Computed properties of Ca2AsP3N8 (P1)

This crystal was modelled from CaP2N4 (Cc; itself a constructed crystal) by replacing 25% of the P by As in an ordered pattern.

Method
Structure relaxed by r2SCAN in a DFT program. Also run on that structure: the hybrid HSE06. Relaxed separately: PBEsol.

Computing times, on virtual CPUs of a shared AMD EPYC server
Method | k-points | One run
r2SCAN | 5×5×6 | 2.8 min on 1 CPU
PBEsol | 5×5×6 | 93 s on 1 CPU
r2SCAN+D4 | 5×5×6 | 95 s on 1 CPU
HSE06 | 3×3×4 | 74 s on 1 CPU
DD-RSH-CAM | 3×3×4 | 1.8 min on 1 CPU
One run is the wall time to compute the 14-atom cell from scratch, at fixed geometry with those k-points, plus any analysis of its bands, orbitals and charges, which differs between methods. One run of DD-RSH-CAM leaves out the run for its permittivity.

The formation energy's elemental references include orthorhombic P.

Structure
The crystal is triclinic (P1). Its primitive cell in extended XYZ format, in Å:
14
Lattice="3.5738 -5.7552 0.0283 3.5509 5.7411 -0.1046 -3.5363 -0.04 4.1953" pbc="T T T"
N 1.719 -2.959 2.524
N 3.425 2.91 0.399
N 4.84 -0.091 0.055
N 2.961 0.144 2.257
N -1.359 0.691 3.632
N 0.525 -0.739 1.661
N 0.758 1.775 2.342
N 2.504 -1.929 0.213
As 3.128 -0.244 0.53
P 1.371 0.237 2.638
P -0.606 2.107 3.245
P 1.186 -2.184 1.212
Ca 3.609 -4.246 0.023
Ca 1.887 4.215 1.935

As has 4 N at 1.75 to 1.82 Å; P has 4 N at 1.61 to 1.68 Å.

Properties
Property | r2SCAN | HSE06 | PBEsol
Band gap (eV) | 3.55 | 4.50 | 3.00
Formation energy (eV/atom) | −0.749 | n/a | −0.706
Volume per atom (Å³) | 12.16 | n/a | 12.10
Mean static permittivity | 11.3 | n/a | 11.7
Bulk modulus (GPa) | n/a | n/a | 98
Harmonic-mean electron mass (m_e) | 0.955 | n/a | 0.980

In r2SCAN the gap is indirect; the valence edge is mainly N p.

Stability
At 0 K, r2SCAN finds no imaginary vibration at the zone centre. Its r2SCAN energy of mixing from CaP2N4 and CaAs2N4 in the Cc structure is +10 meV/atom.